Relaxed structures: In0.375Ga0.625As/In0.5Al0.4375Ga0.0625As on In0.375Al0.625As(001)

Each layer is strained to the substrate's lattice, and an alloy is one quasirandom cell.

A superlattice of the two layers (Al11As48Ga16In21), relaxed in r2SCAN:
96
Lattice="8.235 0 0 0 8.235 0 0 0 35.1745" pbc="T T T"
Ga 0.014 4.182 0.651
Ga 4.103 4.171 0.681
In 0.012 8.181 0.695
Ga 4.103 8.171 0.683
As 6.18 4.232 2.025
As 2.054 4.213 2.06
As 6.064 8.119 2.142
As 2.17 8.132 2.176
In 2.097 2.093 3.588
In 6.136 2.096 3.551
Ga 2.093 6.133 3.59
Ga 6.14 6.134 3.58
As 8.232 6.171 4.915
As 4.119 6.068 5.036
As 8.224 2.051 5.079
As 4.127 2.168 5.2
Ga 4.12 4.156 6.599
In 8.231 4.154 6.586
In 4.12 8.198 6.593
In 8.231 8.187 6.591
As 2.16 4.136 8.077
As 6.073 4.137 8.081
As 2.058 8.231 8.189
As 6.176 8.231 8.193
Ga 2.093 2.099 9.506
Ga 6.141 2.099 9.506
Ga 2.092 6.15 9.497
Ga 6.142 6.15 9.497
As 8.234 2.175 10.843
As 8.233 6.076 10.797
As 4.12 6.18 10.904
As 4.118 2.056 10.952
Ga 4.121 4.149 12.295
Ga 8.232 4.156 12.299
Ga 4.12 8.201 12.326
In 8.231 8.216 12.29
As 2.071 4.203 13.663
As 6.164 4.196 13.68
As 2.146 8.146 13.77
As 6.088 8.153 13.786
In 2.095 2.09 15.203
In 6.137 2.089 15.243
Ga 2.093 6.14 15.179
Ga 6.143 6.141 15.189
As 0.005 6.079 16.527
As 4.113 6.156 16.637
As 0.019 2.148 16.751
As 4.094 2.061 16.864
Al 0.021 4.172 18.088
Al 4.102 4.167 18.114
In 0.026 8.167 18.125
Al 4.1 8.176 18.106
As 6.184 4.151 19.421
As 2.057 4.239 19.504
As 6.064 8.211 19.54
As 2.181 8.12 19.625
In 2.095 2.098 21.046
In 6.139 2.101 21.049
Al 2.093 6.14 21.061
In 6.14 6.14 21.102
As 0.117 6.173 22.489
As 0 2.055 22.587
As 3.994 6.059 22.606
As 4.117 2.166 22.703
In 0.042 4.148 24.131
Al 4.082 4.146 24.13
In 0.043 8.197 24.129
In 4.079 8.199 24.125
As 6.072 4.223 25.554
As 2.174 4.117 25.673
As 6.177 8.128 25.666
As 2.062 0.002 25.786
Al 2.092 2.09 27.09
In 6.14 2.091 27.087
Al 2.088 6.146 27.083
Ga 6.139 6.14 27.081
As 0.001 6.059 28.405
As 0.109 2.17 28.506
As 4.109 6.177 28.519
As 4.003 2.052 28.62
Al 0.034 4.145 29.937
Al 4.089 4.141 29.928
In 0.038 8.203 29.923
Al 4.085 8.206 29.954
As 6.169 4.107 31.229
As 6.085 0.016 31.344
As 2.074 4.225 31.354
As 2.157 8.133 31.471
In 2.092 2.096 32.91
In 6.139 2.1 32.909
Al 2.091 6.142 32.891
In 6.143 6.142 32.861
As 0.089 6.091 34.296
As 4.028 6.159 34.403
As 8.233 2.153 34.461
As 4.115 2.063 34.569
